Relaxed structures from a DFT study of an adlayer of atomic F on Pt(111)

They can include metastable forms and reference structures, such as a clean host or a free molecule. Learned potentials proposed many of the starting structures, and made any amorphous part.

A slab (F23Pt76), relaxed in rev-vdW-DF2 with the first 38 atoms held:
99
Lattice="12.1874 0 0 -6.0937 10.5546 0 0 0 22.5" pbc="T T F"
Pt 0 0 6
Pt 4.811 0.555 6
Pt 9.622 1.111 6
Pt 2.245 1.667 6
Pt 7.056 2.222 6
Pt -0.321 2.777 6
Pt 4.49 3.333 6
Pt 9.301 3.889 6
Pt 1.924 4.444 6
Pt 6.735 5 6
Pt -0.641 5.555 6
Pt 4.169 6.111 6
Pt -3.207 6.666 6
Pt 1.604 7.222 6
Pt 6.414 7.777 6
Pt -0.962 8.333 6
Pt 3.849 8.888 6
Pt -3.528 9.444 6
Pt 1.283 9.999 6
Pt 3.207 0.37 8.283
Pt 8.018 0.926 8.283
Pt 0.641 1.481 8.283
Pt 5.452 2.037 8.283
Pt 10.263 2.592 8.283
Pt 2.886 3.148 8.283
Pt 7.697 3.703 8.283
Pt 0.321 4.259 8.283
Pt 5.132 4.814 8.283
Pt -2.245 5.37 8.283
Pt 2.566 5.925 8.283
Pt 7.377 6.481 8.283
Pt 0 7.036 8.283
Pt 4.811 7.592 8.283
Pt -2.566 8.147 8.283
Pt 2.245 8.703 8.283
Pt -5.132 9.258 8.283
Pt -0.321 9.814 8.283
Pt 4.49 10.369 8.283
Pt -1.28 4.078 10.445
Pt 6.424 0.768 10.502
Pt 11.202 1.263 10.531
Pt 3.828 1.847 10.501
Pt 8.628 2.428 10.498
Pt 1.289 2.926 10.497
Pt 8.326 5.231 10.535
Pt 1.012 5.737 10.533
Pt -1.564 6.878 10.497
Pt -1.902 9.616 10.5
Pt 1.565 0.121 10.557
Pt 6.061 3.593 10.562
Pt 3.546 4.691 10.614
Pt -4.221 7.948 10.612
Pt 0.729 8.518 10.558
Pt 2.937 10.146 10.612
Pt 5.755 6.321 10.767
Pt 3.247 7.418 10.77
Pt 5.451 9.042 10.763
Pt 4.808 0.548 12.729
Pt 2.242 1.543 12.745
Pt 6.951 2.275 12.745
Pt -0.372 2.818 12.675
Pt 9.369 3.91 12.677
Pt -0.65 5.484 12.677
Pt -0.851 8.377 12.742
Pt 9.433 1.274 12.781
Pt 4.427 3.192 12.761
Pt 1.874 4.197 12.785
Pt -2.967 6.738 12.782
Pt -3.377 9.45 12.76
Pt 1.194 10.114 12.758
Pt -0.073 0.28 12.914
Pt 7.02 4.907 12.925
Pt 1.405 7.006 12.916
Pt 3.661 5.908 13.186
Pt 6.839 7.409 13.174
Pt 3.944 9.43 13.178
F 4.812 7.592 13.727
F 6.663 9.266 14.047
F 5.352 5.153 14.072
F 2.436 8.347 14.062
F 4.812 0.553 14.637
F -0.392 2.974 14.582
F 9.521 3.854 14.583
F -0.771 5.387 14.584
F 9.4 1.412 14.691
F 2.241 1.496 14.656
F 6.915 2.307 14.656
F 4.316 3.038 14.664
F 1.782 4.095 14.695
F -2.829 6.715 14.692
F -0.803 8.408 14.653
F -3.178 9.435 14.661
F 1.12 10.301 14.66
F -0.174 0.726 14.783
F 7.466 4.785 14.794
F 1.069 6.692 14.786
F 3.409 6.002 15.085
F 6.901 7.167 15.076
F 4.144 9.61 15.078

A slab (F25Pt76), relaxed in rev-vdW-DF2 with the first 38 atoms held:
101
Lattice="12.1874 0 0 -6.0937 10.5546 0 0 0 22.5" pbc="T T F"
Pt 0 0 6
Pt 4.811 0.555 6
Pt 9.622 1.111 6
Pt 2.245 1.667 6
Pt 7.056 2.222 6
Pt -0.321 2.777 6
Pt 4.49 3.333 6
Pt 9.301 3.889 6
Pt 1.924 4.444 6
Pt 6.735 5 6
Pt -0.641 5.555 6
Pt 4.169 6.111 6
Pt -3.207 6.666 6
Pt 1.604 7.222 6
Pt 6.414 7.777 6
Pt -0.962 8.333 6
Pt 3.849 8.888 6
Pt -3.528 9.444 6
Pt 1.283 9.999 6
Pt 3.207 0.37 8.283
Pt 8.018 0.926 8.283
Pt 0.641 1.481 8.283
Pt 5.452 2.037 8.283
Pt 10.263 2.592 8.283
Pt 2.886 3.148 8.283
Pt 7.697 3.703 8.283
Pt 0.321 4.259 8.283
Pt 5.132 4.814 8.283
Pt -2.245 5.37 8.283
Pt 2.566 5.925 8.283
Pt 7.377 6.481 8.283
Pt 0 7.036 8.283
Pt 4.811 7.592 8.283
Pt -2.566 8.147 8.283
Pt 2.245 8.703 8.283
Pt -5.132 9.258 8.283
Pt -0.321 9.814 8.283
Pt 4.49 10.369 8.283
Pt 1.577 0.135 10.519
Pt 11.203 1.351 10.502
Pt 3.825 1.903 10.524
Pt 8.614 2.398 10.514
Pt 6.153 3.52 10.499
Pt -1.252 4.042 10.508
Pt 8.358 5.235 10.516
Pt -1.626 6.804 10.496
Pt -1.861 9.628 10.524
Pt 6.437 0.694 10.617
Pt 1.322 3.006 10.612
Pt 3.532 4.638 10.604
Pt 1.019 5.765 10.563
Pt 5.731 6.331 10.563
Pt -4.218 7.97 10.611
Pt 0.651 8.516 10.611
Pt 5.452 9.074 10.603
Pt 2.883 10.133 10.556
Pt 3.213 7.411 10.686
Pt 9.298 3.885 12.633
Pt -0.141 0.243 12.73
Pt 4.714 0.723 12.709
Pt 9.578 1.171 12.69
Pt 2.135 1.491 12.706
Pt 4.781 3.313 12.734
Pt 6.814 4.99 12.691
Pt -0.689 5.477 12.689
Pt -1.123 8.076 12.735
Pt -3.335 9.431 12.705
Pt 7.117 1.966 12.838
Pt -0.136 2.944 12.826
Pt -3.464 6.737 12.838
Pt 4.287 5.807 12.941
Pt 1.28 7.25 12.945
Pt 4.033 9.126 12.936
Pt 1.936 4.794 13.081
Pt 6.092 7.602 13.079
Pt 1.575 9.796 13.07
F 2.949 3.166 13.874
F 3.203 7.399 13.879
F -5.194 9.296 13.879
F -0.338 9.738 13.878
F -1.657 3.147 14.242
F -2.881 5.312 14.247
F 8.045 3.172 14.254
F -0.366 0.706 14.59
F 2 1.035 14.569
F 4.383 1.074 14.569
F 9.42 1.084 14.604
F 6.788 1.284 14.629
F 0.606 3.014 14.622
F 5.281 3.289 14.598
F 6.818 5.173 14.604
F -0.534 5.38 14.603
F -3.876 7.35 14.635
F -1.395 7.656 14.6
F -2.869 9.544 14.567
F 4.346 5.518 14.838
F 1.003 7.357 14.842
F 4.273 9.332 14.829
F 1.934 5.099 14.969
F 5.836 7.446 14.967
F 1.852 9.652 14.957

A slab (F25Pt76), relaxed in rev-vdW-DF2 with the first 38 atoms held:
101
Lattice="12.1874 0 0 -6.0937 10.5546 0 0 0 22.5" pbc="T T F"
Pt 0 0 6
Pt 4.811 0.555 6
Pt 9.622 1.111 6
Pt 2.245 1.667 6
Pt 7.056 2.222 6
Pt -0.321 2.777 6
Pt 4.49 3.333 6
Pt 9.301 3.889 6
Pt 1.924 4.444 6
Pt 6.735 5 6
Pt -0.641 5.555 6
Pt 4.169 6.111 6
Pt -3.207 6.666 6
Pt 1.604 7.222 6
Pt 6.414 7.777 6
Pt -0.962 8.333 6
Pt 3.849 8.888 6
Pt -3.528 9.444 6
Pt 1.283 9.999 6
Pt 3.207 0.37 8.283
Pt 8.018 0.926 8.283
Pt 0.641 1.481 8.283
Pt 5.452 2.037 8.283
Pt 10.263 2.592 8.283
Pt 2.886 3.148 8.283
Pt 7.697 3.703 8.283
Pt 0.321 4.259 8.283
Pt 5.132 4.814 8.283
Pt -2.245 5.37 8.283
Pt 2.566 5.925 8.283
Pt 7.377 6.481 8.283
Pt 0 7.036 8.283
Pt 4.811 7.592 8.283
Pt -2.566 8.147 8.283
Pt 2.245 8.703 8.283
Pt -5.132 9.258 8.283
Pt -0.321 9.814 8.283
Pt 4.49 10.369 8.283
Pt 1.591 0.202 10.505
Pt 6.421 0.712 10.511
Pt 11.25 1.397 10.533
Pt 3.842 1.849 10.527
Pt 8.696 2.43 10.5
Pt 6.117 3.529 10.509
Pt 8.417 5.214 10.543
Pt 5.794 6.312 10.52
Pt -4.138 7.952 10.542
Pt 1.298 3.003 10.577
Pt -1.185 4.108 10.562
Pt 3.506 4.647 10.564
Pt 0.598 8.418 10.594
Pt 5.377 9.121 10.558
Pt -1.905 9.552 10.563
Pt 2.886 10.16 10.573
Pt -1.575 6.77 10.672
Pt 3.175 7.46 10.7
Pt 1.019 5.696 10.751
Pt 6.358 7.891 12.637
Pt -0.052 0.147 12.673
Pt 4.81 0.525 12.699
Pt 9.656 1.159 12.665
Pt 7.128 2.216 12.724
Pt 4.597 3.269 12.725
Pt 9.365 3.93 12.708
Pt 6.842 4.926 12.713
Pt -3.628 9.541 12.711
Pt 1.246 10.096 12.748
Pt 2.235 1.658 12.754
Pt 4.354 5.966 12.76
F -0.251 3.23 13.037
Pt 0.239 7.669 13.117
Pt -1.971 6.311 13.205
Pt 1.692 5.608 13.274
F -3.921 6.867 13.348
Pt 2.77 7.964 13.344
F -1.608 8.497 13.542
F 2.258 3.701 13.569
F 4.133 9.292 13.743
Pt -0.415 4.659 14.445
F 6.239 7.999 14.534
F -0.055 0.329 14.565
F 4.793 0.453 14.604
F 9.687 1.192 14.567
F 2.267 1.492 14.647
F 7.195 2.247 14.635
F 4.631 3.231 14.634
F 7.064 4.933 14.614
F -3.712 9.446 14.613
F 9.85 3.762 14.72
F 4.639 5.895 14.658
F 1.206 10.131 14.678
F -2.377 6.558 15.346
F 2.24 5.813 15.378
F 0.298 7.684 15.599
F 0.497 3.457 15.652
Pt 2.335 7.69 16.016
Pt -0.796 6.177 16.47
F 4.149 7.613 16.473
F 2.233 9.344 16.888
F -1.814 4.88 17.367
F 0.671 6.021 17.656

A slab (F25Pt76), relaxed in rev-vdW-DF2 with the first 38 atoms held:
101
Lattice="12.1874 0 0 -6.0937 10.5546 0 0 0 22.5" pbc="T T F"
Pt 0 0 6
Pt 4.811 0.555 6
Pt 9.622 1.111 6
Pt 2.245 1.667 6
Pt 7.056 2.222 6
Pt -0.321 2.777 6
Pt 4.49 3.333 6
Pt 9.301 3.889 6
Pt 1.924 4.444 6
Pt 6.735 5 6
Pt -0.641 5.555 6
Pt 4.169 6.111 6
Pt -3.207 6.666 6
Pt 1.604 7.222 6
Pt 6.414 7.777 6
Pt -0.962 8.333 6
Pt 3.849 8.888 6
Pt -3.528 9.444 6
Pt 1.283 9.999 6
Pt 3.207 0.37 8.283
Pt 8.018 0.926 8.283
Pt 0.641 1.481 8.283
Pt 5.452 2.037 8.283
Pt 10.263 2.592 8.283
Pt 2.886 3.148 8.283
Pt 7.697 3.703 8.283
Pt 0.321 4.259 8.283
Pt 5.132 4.814 8.283
Pt -2.245 5.37 8.283
Pt 2.566 5.925 8.283
Pt 7.377 6.481 8.283
Pt 0 7.036 8.283
Pt 4.811 7.592 8.283
Pt -2.566 8.147 8.283
Pt 2.245 8.703 8.283
Pt -5.132 9.258 8.283
Pt -0.321 9.814 8.283
Pt 4.49 10.369 8.283
Pt 1.613 0.174 10.501
Pt 6.432 0.702 10.512
Pt 11.236 1.394 10.547
Pt 3.848 1.823 10.502
Pt 6.145 3.493 10.542
Pt 3.549 4.652 10.505
Pt 5.806 6.267 10.53
Pt 5.395 9.119 10.529
Pt -1.902 9.524 10.549
Pt 2.899 10.139 10.542
Pt 8.73 2.435 10.583
Pt 1.232 3.02 10.557
Pt -1.276 4.12 10.629
Pt 8.386 5.214 10.608
Pt 0.95 5.748 10.557
Pt -4.169 7.899 10.585
Pt 0.62 8.437 10.597
Pt -1.606 6.809 10.676
Pt 3.191 7.476 10.77
Pt 0.027 0.148 12.642
Pt 6.311 7.985 12.619
Pt 4.785 0.441 12.686
Pt 9.619 0.936 12.695
Pt 2.231 1.726 12.658
Pt 7.105 2.149 12.717
Pt 4.534 3.191 12.722
Pt 2.031 4.58 12.731
Pt 4.327 5.934 12.744
Pt -3.524 9.415 12.682
Pt 1.305 9.946 12.675
Pt 9.434 4.28 12.841
Pt 6.823 4.831 12.857
Pt 0.602 6.941 12.927
Pt -2.101 6.736 13.216
F 0.112 3.998 13.392
Pt 2.844 7.96 13.508
F 10.508 2.487 13.621
F -0.937 8.455 13.576
F 7.378 6.783 13.886
F 4.789 8.573 14
F 0.012 0.29 14.536
F 9.575 0.286 14.508
F 4.693 0.433 14.591
F 2.099 1.802 14.553
F 7.292 2.087 14.615
F 4.528 3.114 14.629
F 2.312 4.426 14.62
F -3.657 9.432 14.587
F 0.996 10.069 14.562
F 6.673 4.557 14.74
F 4.465 6.031 14.674
F 9.251 4.359 14.774
Pt -0.401 5.44 14.775
F -2.567 7.225 15.284
F 1.944 6.32 16.01
F 0.155 8.296 16.018
F -0.051 4.16 16.125
Pt 2.191 8.183 16.228
F 4.03 8.008 16.555
Pt -1.172 6.911 16.663
F 2.282 9.97 16.786
F -2.413 5.727 17.418
F 0.02 6.746 18.107

A slab (F25Pt76), relaxed in rev-vdW-DF2 with the first 38 atoms held:
101
Lattice="12.1874 0 0 -6.0937 10.5546 0 0 0 22.5" pbc="T T F"
Pt 0 0 6
Pt 4.811 0.555 6
Pt 9.622 1.111 6
Pt 2.245 1.667 6
Pt 7.056 2.222 6
Pt -0.321 2.777 6
Pt 4.49 3.333 6
Pt 9.301 3.889 6
Pt 1.924 4.444 6
Pt 6.735 5 6
Pt -0.641 5.555 6
Pt 4.169 6.111 6
Pt -3.207 6.666 6
Pt 1.604 7.222 6
Pt 6.414 7.777 6
Pt -0.962 8.333 6
Pt 3.849 8.888 6
Pt -3.528 9.444 6
Pt 1.283 9.999 6
Pt 3.207 0.37 8.283
Pt 8.018 0.926 8.283
Pt 0.641 1.481 8.283
Pt 5.452 2.037 8.283
Pt 10.263 2.592 8.283
Pt 2.886 3.148 8.283
Pt 7.697 3.703 8.283
Pt 0.321 4.259 8.283
Pt 5.132 4.814 8.283
Pt -2.245 5.37 8.283
Pt 2.566 5.925 8.283
Pt 7.377 6.481 8.283
Pt 0 7.036 8.283
Pt 4.811 7.592 8.283
Pt -2.566 8.147 8.283
Pt 2.245 8.703 8.283
Pt -5.132 9.258 8.283
Pt -0.321 9.814 8.283
Pt 4.49 10.369 8.283
Pt 6.361 0.799 10.534
Pt 11.24 1.292 10.517
Pt 8.704 2.421 10.548
Pt -1.212 4.022 10.489
Pt 3.173 7.438 10.511
Pt 5.418 9.038 10.537
Pt -1.893 9.594 10.54
Pt 2.802 10.117 10.493
Pt 1.632 0.111 10.557
Pt 3.9 1.86 10.591
Pt 1.432 2.951 10.57
Pt 3.531 4.75 10.581
Pt 8.286 5.276 10.582
Pt 1.027 5.744 10.574
Pt -1.592 6.831 10.631
Pt 0.564 8.454 10.65
Pt 6.086 3.62 10.651
Pt 5.757 6.397 10.651
Pt -4.14 7.989 10.743
F 3.085 7.999 12.542
Pt 9.53 0.848 12.618
Pt 9.274 3.986 12.636
Pt 2.443 1.299 12.721
Pt 7.242 2.241 12.729
Pt 0.003 2.65 12.697
Pt 4.393 3.607 12.735
Pt -0.523 5.345 12.66
Pt 0.97 10.082 12.722
Pt 5.872 10.475 12.671
Pt 6.553 5.403 12.929
Pt 2.323 5.249 12.966
Pt -3.043 6.776 12.968
Pt -1.586 10.051 13.02
Pt 5.234 7.731 13.106
Pt -4.077 9.167 13.136
Pt 0.724 7.553 13.214
F 5.532 2.33 13.845
F 10.335 2.628 13.903
F 3.079 2.671 14.079
F -2.876 5.166 14.325
F 9.448 0.121 14.371
F 2.031 0.184 14.486
F 7.91 2.184 14.548
F 0.62 2.59 14.505
F -0.51 4.902 14.515
Pt 4.411 5.663 14.537
F 11.835 0.147 14.563
F 6.977 4.387 14.55
F 1.039 10.303 14.609
Pt 7.184 7.341 14.713
Pt -1.384 8.073 14.685
F 4.449 8.534 14.659
F 4.59 0.35 14.761
F 1.81 4.894 14.773
F 1.537 7.608 14.923
F 4.272 4.096 15.669
F -2.821 8.838 15.714
F 5.883 6.23 15.873
F 3.408 6.531 15.905
F -1.249 6.624 15.92
F 6.791 8.719 15.986
F -0.322 8.942 16.028
F 8.364 6.594 16.06
